Relaxed structures: P-4m2 AlGaAs2(100) [zincblende (110)] on Pm-3m Ca3BiN(110)

3 cells of AlGaAs2(100) on 2 of Ca3BiN(110), with [011] along [1-10]; the film is strained by −0.4% and −0.7% in the plane and +0.5% along its normal. The learned potential PET-MAD placed the film on the substrate, for up to three pairs of terminations. DFT then relaxed up to 6 Å on each side of the interface, with the rest of the substrate held and the rest of the film rigid, and the same atoms of each slab alone.

The interface (18 Al, 36 As, 14 Bi, 42 Ca, 18 Ga and 14 N atoms), relaxed in r2SCAN+rVV10:
142
Lattice="0 6.897 0 -9.7538 0 0 0 0 61.44" pbc="T T F"
Ca -7.319 5.337 6.845
Ca -2.442 5.337 6.845
Ca -4.876 3.282 8.163
Ca 0.001 3.282 8.163
N -7.319 3.603 8.203
N -2.442 3.603 8.203
Bi -4.879 6.813 8.197
Bi -0.002 6.813 8.197
Ca -7.314 1.623 9.727
Ca -2.437 1.623 9.727
Ca -7.314 5.089 10.035
Ca -2.437 5.089 10.035
N -7.317 0.005 11.635
Ca -4.876 0.014 11.618
N -2.44 0.005 11.635
Ca 0.001 0.014 11.618
Bi -4.88 3.398 11.633
Bi -0.003 3.398 11.633
Ca -7.315 1.724 13.325
Ca -2.438 1.724 13.325
Ca -7.315 5.173 13.325
Ca -2.438 5.173 13.325
Bi -4.877 0 15.05
Bi 0 0 15.05
N -7.315 3.449 15.05
Ca -4.877 3.449 15.05
N -2.438 3.449 15.05
Ca 0 3.449 15.05
Ca -7.315 1.724 16.774
Ca -2.438 1.724 16.774
Ca -7.315 5.173 16.774
Ca -2.438 5.173 16.774
N -7.315 0 18.498
Ca -4.877 0 18.498
N -2.438 0 18.498
Ca 0 0 18.498
Bi -4.877 3.449 18.498
Bi 0 3.449 18.498
Ca -7.315 1.724 20.222
Ca -2.438 1.724 20.222
Ca -7.315 5.173 20.222
Ca -2.438 5.173 20.222
Bi -4.877 0 21.947
Bi 0 0 21.947
N -7.315 3.449 21.947
Ca -4.877 3.449 21.947
N -2.438 3.449 21.947
Ca 0 3.449 21.947
Ca -7.315 1.724 23.671
Ca -2.438 1.724 23.671
Ca -7.315 5.173 23.671
Ca -2.438 5.173 23.671
Ca -4.873 0.009 25.331
Ca -0.017 0.028 25.394
Bi -4.875 3.401 25.423
Bi -0.011 3.415 25.356
N -7.282 6.887 25.408
N -2.475 6.894 25.378
Ca -7.355 5.011 26.921
Ca -2.423 5.095 27.03
Ca -7.327 1.609 27.291
Ca -2.458 1.651 27.254
N -2.415 3.538 28.737
N -7.32 3.566 28.726
Bi -0.107 6.863 28.718
Ca -0.01 3.223 28.874
Ca -4.901 3.275 29.026
Bi -4.782 6.764 29.077
Ca -7.518 5.372 30.04
Ca -2.368 5.077 30.33
Al -4.641 0.299 31.93
As -3.669 2.573 32.055
As -0.2 4.503 32.214
As -7.056 0.21 32.3
Al -1.308 2.379 32.554
Al -7.788 4.973 33.128
As -3.656 5.87 34.047
Ga -4.283 3.492 34.236
Ga -1.219 5.664 34.236
Ga -7.699 1.137 34.414
As -0.386 1.07 34.362
As -6.731 3.377 34.492
Al -4.351 6.885 36.235
As -3.595 2.327 36.306
Al -1.175 2.278 36.349
As -0.364 4.588 36.298
Al -7.665 4.601 36.391
As -6.814 6.885 36.368
Ga -7.648 1.139 38.337
As -0.339 1.147 38.336
As -6.841 3.445 38.336
Ga -4.397 3.438 38.337
As -3.59 5.745 38.336
Ga -1.146 5.737 38.337
As -3.575 2.297 40.343
Al -1.137 2.294 40.343
Al -7.64 4.593 40.343
As -0.324 4.596 40.343
As -6.827 6.895 40.343
Al -4.389 6.892 40.343
Ga -7.648 1.139 42.351
As -0.339 1.147 42.35
As -6.841 3.445 42.35
Ga -4.397 3.438 42.351
As -3.59 5.745 42.35
Ga -1.146 5.737 42.351
As -3.575 2.297 44.358
Al -1.137 2.294 44.358
Al -7.64 4.593 44.358
As -0.324 4.596 44.358
As -6.827 6.895 44.358
Al -4.389 6.892 44.358
Ga -7.648 1.139 46.366
As -0.339 1.147 46.365
As -6.841 3.445 46.365
Ga -4.397 3.438 46.366
As -3.59 5.745 46.365
Ga -1.146 5.737 46.366
As -3.575 2.297 48.373
Al -1.137 2.294 48.373
Al -7.64 4.593 48.373
As -0.324 4.596 48.373
As -6.827 6.895 48.373
Al -4.389 6.892 48.373
Ga -7.65 1.162 50.356
As -0.349 1.182 50.403
As -6.851 3.481 50.403
Ga -4.399 3.462 50.356
As -3.6 5.78 50.403
Ga -1.147 5.76 50.356
As -3.572 2.293 52.36
As -0.321 4.592 52.36
As -6.823 6.891 52.36
Al -1.13 2.289 52.484
Al -7.632 4.588 52.484
Al -4.381 6.887 52.484
Ga -7.887 1.491 53.929
Ga -4.636 3.79 53.929
Ga -1.385 6.089 53.929
As -0.433 1.296 54.627
As -6.936 3.595 54.627
As -3.684 5.894 54.627

The strained slab of P-4m2 AlGaAs2(100) [zincblende (110)] alone (18 Al, 36 As and 18 Ga atoms), relaxed in r2SCAN+rVV10:
72
Lattice="0 6.897 0 -9.7538 0 0 0 0 35.84" pbc="T T F"
As -6.964 0.158 6.642
As -3.713 2.457 6.642
As -0.462 4.757 6.642
Al -4.655 0.341 7.308
Al -1.404 2.64 7.308
Al -7.907 4.939 7.308
Ga -7.653 1.133 8.803
Ga -4.402 3.432 8.803
Ga -1.15 5.731 8.803
As -0.349 1.153 8.897
As -6.852 3.451 8.897
As -3.601 5.75 8.897
As -6.865 0.024 10.873
Al -4.417 0.008 10.909
As -3.614 2.322 10.873
Al -1.166 2.307 10.909
Al -7.668 4.606 10.909
As -0.363 4.622 10.873
Ga -7.663 1.151 12.9
As -0.354 1.158 12.9
Ga -4.412 3.45 12.9
As -6.856 3.457 12.9
Ga -1.161 5.749 12.9
As -3.605 5.756 12.9
As -6.842 0.01 14.908
Al -4.404 0.007 14.908
As -3.591 2.309 14.908
Al -1.153 2.306 14.908
Al -7.655 4.605 14.908
As -0.339 4.608 14.908
Ga -7.663 1.151 16.915
As -0.354 1.158 16.914
Ga -4.412 3.45 16.915
As -6.856 3.457 16.914
Ga -1.161 5.749 16.915
As -3.605 5.756 16.914
As -6.842 0.01 18.922
Al -4.404 0.007 18.922
As -3.591 2.309 18.922
Al -1.153 2.306 18.922
Al -7.655 4.605 18.922
As -0.339 4.608 18.922
Ga -7.663 1.151 20.93
As -0.354 1.158 20.929
Ga -4.412 3.45 20.93
As -6.856 3.457 20.929
Ga -1.161 5.749 20.93
As -3.605 5.756 20.929
As -6.842 0.01 22.937
Al -4.404 0.007 22.937
As -3.591 2.309 22.937
Al -1.153 2.306 22.937
Al -7.655 4.605 22.937
As -0.339 4.608 22.937
Ga -7.665 1.174 24.921
Ga -4.414 3.473 24.921
Ga -1.163 5.772 24.921
As -0.364 1.194 24.967
As -6.867 3.493 24.967
As -3.615 5.792 24.967
As -6.838 0.005 26.924
As -3.587 2.304 26.924
As -0.336 4.604 26.924
Al -4.396 0.001 27.048
Al -1.145 2.3 27.048
Al -7.647 4.599 27.048
Ga -7.902 1.502 28.493
Ga -4.651 3.801 28.493
Ga -1.4 6.1 28.493
As -0.448 1.308 29.191
As -6.951 3.607 29.191
As -3.7 5.906 29.191

The interface (18 Al, 36 As, 14 Bi, 42 Ca, 18 Ga and 14 N atoms), relaxed in r2SCAN+rVV10:
142
Lattice="0 6.897 0 -9.7538 0 0 0 0 61.44" pbc="T T F"
Ca -7.319 5.337 6.646
Ca -2.442 5.337 6.646
Ca -4.876 3.282 7.965
Ca 0.001 3.282 7.965
N -7.319 3.603 8.005
N -2.442 3.603 8.005
Bi -4.879 6.813 7.998
Bi -0.002 6.813 7.998
Ca -7.314 1.623 9.528
Ca -2.437 1.623 9.528
Ca -7.314 5.089 9.836
Ca -2.437 5.089 9.836
N -7.317 0.005 11.437
Ca -4.876 0.014 11.419
N -2.44 0.005 11.437
Ca 0.001 0.014 11.419
Bi -4.88 3.398 11.434
Bi -0.003 3.398 11.434
Ca -7.315 1.724 13.127
Ca -2.438 1.724 13.127
Ca -7.315 5.173 13.127
Ca -2.438 5.173 13.127
Bi -4.877 0 14.851
Bi 0 0 14.851
N -7.315 3.449 14.851
Ca -4.877 3.449 14.851
N -2.438 3.449 14.851
Ca 0 3.449 14.851
Ca -7.315 1.724 16.576
Ca -2.438 1.724 16.576
Ca -7.315 5.173 16.576
Ca -2.438 5.173 16.576
N -7.315 0 18.3
Ca -4.877 0 18.3
N -2.438 0 18.3
Ca 0 0 18.3
Bi -4.877 3.449 18.3
Bi 0 3.449 18.3
Ca -7.315 1.724 20.024
Ca -2.438 1.724 20.024
Ca -7.315 5.173 20.024
Ca -2.438 5.173 20.024
Bi -4.877 0 21.748
Bi 0 0 21.748
N -7.315 3.449 21.748
Ca -4.877 3.449 21.748
N -2.438 3.449 21.748
Ca 0 3.449 21.748
Ca -7.315 1.724 23.473
Ca -2.438 1.724 23.473
Ca -7.315 5.173 23.473
Ca -2.438 5.173 23.473
Ca 0 0.011 25.142
N -7.35 0.003 25.196
Ca -4.867 0.033 25.212
Bi -4.865 3.394 25.169
Bi -0.004 3.428 25.24
N -2.396 6.886 25.223
Ca -2.497 5.048 26.823
Ca -7.242 5.061 26.765
Ca -7.338 1.646 27.087
Ca -2.391 1.629 27.134
N -7.306 3.592 28.537
Bi -4.849 6.775 28.509
N -2.442 3.557 28.63
Ca -4.898 3.167 28.743
Ca -9.697 3.348 28.929
Bi -9.729 0.053 28.981
Ca -7.169 5.303 29.959
Ca -2.556 5.256 30.081
Ga -0.13 0.194 31.937
As -5.877 2.504 31.938
As -9.141 4.692 32.094
As -2.594 0.267 32.215
Ga -3.571 2.367 32.644
Ga -6.862 4.474 32.937
As -9.038 1.359 34.071
Al -6.609 1.478 34.123
Al -0.047 3.67 34.201
As -2.495 3.78 34.274
As -5.742 6.084 34.31
Al -3.28 6.092 34.255
Ga -0.034 0.295 36.179
As -5.785 2.563 36.199
As -9.034 4.852 36.224
As -2.488 0.295 36.274
Ga -3.338 2.585 36.264
Ga -6.593 4.878 36.289
As -9.007 1.435 38.248
Al -6.569 1.438 38.248
As -2.505 3.734 38.248
Al -0.067 3.737 38.248
As -5.756 6.033 38.248
Al -3.318 6.036 38.248
As -2.519 0.287 40.255
Ga -0.075 0.294 40.256
As -5.771 2.586 40.255
Ga -3.326 2.593 40.256
As -9.022 4.885 40.255
Ga -6.577 4.892 40.256
As -9.007 1.435 42.263
Al -6.569 1.438 42.263
As -2.505 3.734 42.263
Al -0.067 3.737 42.263
As -5.756 6.033 42.263
Al -3.318 6.036 42.263
As -2.519 0.287 44.27
Ga -0.075 0.294 44.27
As -5.771 2.586 44.27
Ga -3.326 2.593 44.27
As -9.022 4.885 44.27
Ga -6.577 4.892 44.27
As -9.007 1.435 46.277
Al -6.569 1.438 46.277
As -2.505 3.734 46.277
Al -0.067 3.737 46.277
As -5.756 6.033 46.277
Al -3.318 6.036 46.277
As -2.519 0.287 48.284
Ga -0.075 0.294 48.285
As -5.771 2.586 48.284
Ga -3.326 2.593 48.285
As -9.022 4.885 48.284
Ga -6.577 4.892 48.285
As -9.027 1.426 50.304
Al -6.583 1.435 50.276
As -2.525 3.725 50.304
Al -0.08 3.734 50.276
As -5.776 6.024 50.304
Al -3.331 6.033 50.276
As -2.514 0.289 52.282
As -5.765 2.588 52.282
As -9.016 4.887 52.282
Ga -0.061 0.308 52.379
Ga -3.312 2.607 52.379
Ga -6.564 4.906 52.379
Al -6.821 1.106 53.877
Al -0.318 3.405 53.877
Al -3.57 5.704 53.877
As -9.13 1.287 54.539
As -2.627 3.586 54.539
As -5.878 5.885 54.539

The strained slab of P-4m2 AlGaAs2(100) [zincblende (110)] alone (18 Al, 36 As and 18 Ga atoms), relaxed in r2SCAN+rVV10:
72
Lattice="0 6.897 0 -9.7538 0 0 0 0 35.84" pbc="T T F"
As -2.58 0.167 6.655
As -5.832 2.466 6.655
As -9.083 4.765 6.655
Ga -3.53 2.272 7.35
Ga -6.782 4.571 7.35
Ga -0.279 6.871 7.349
Al -6.534 1.475 8.797
Al -0.031 3.775 8.797
Al -3.282 6.073 8.797
As -8.976 1.47 8.918
As -2.474 3.769 8.918
As -5.725 6.068 8.918
As -2.497 0.282 10.869
Ga -0.048 0.299 10.92
As -5.748 2.581 10.869
Ga -3.299 2.598 10.92
As -9 4.88 10.869
Ga -6.551 4.897 10.92
As -8.979 1.459 12.901
Al -6.541 1.462 12.901
As -2.476 3.758 12.901
Al -0.038 3.761 12.901
As -5.728 6.057 12.901
Al -3.29 6.06 12.901
As -2.491 0.31 14.907
Ga -0.047 0.318 14.908
As -5.742 2.61 14.907
Ga -3.298 2.617 14.908
As -8.994 4.909 14.907
Ga -6.549 4.916 14.908
As -8.979 1.459 16.915
Al -6.541 1.462 16.915
As -2.476 3.758 16.915
Al -0.038 3.761 16.915
As -5.728 6.057 16.915
Al -3.29 6.06 16.915
As -2.491 0.31 18.922
Ga -0.047 0.318 18.923
As -5.742 2.61 18.922
Ga -3.298 2.617 18.923
As -8.994 4.909 18.922
Ga -6.549 4.916 18.923
As -8.979 1.459 20.93
Al -6.541 1.462 20.93
As -2.476 3.758 20.93
Al -0.038 3.761 20.93
As -5.728 6.057 20.93
Al -3.29 6.06 20.93
As -2.491 0.31 22.936
Ga -0.047 0.318 22.937
As -5.742 2.61 22.936
Ga -3.298 2.617 22.937
As -8.994 4.909 22.936
Ga -6.549 4.916 22.937
Al -6.554 1.459 24.928
Al -0.052 3.758 24.928
Al -3.303 6.057 24.928
As -8.999 1.45 24.957
As -2.496 3.749 24.957
As -5.748 6.048 24.957
As -2.485 0.313 26.935
As -5.737 2.612 26.935
As -8.988 4.911 26.935
Ga -0.033 0.332 27.032
Ga -3.284 2.631 27.032
Ga -6.535 4.929 27.032
Al -6.792 1.129 28.53
Al -0.29 3.428 28.53
Al -3.541 5.727 28.53
As -9.101 1.311 29.191
As -2.599 3.61 29.191
As -5.85 5.909 29.191
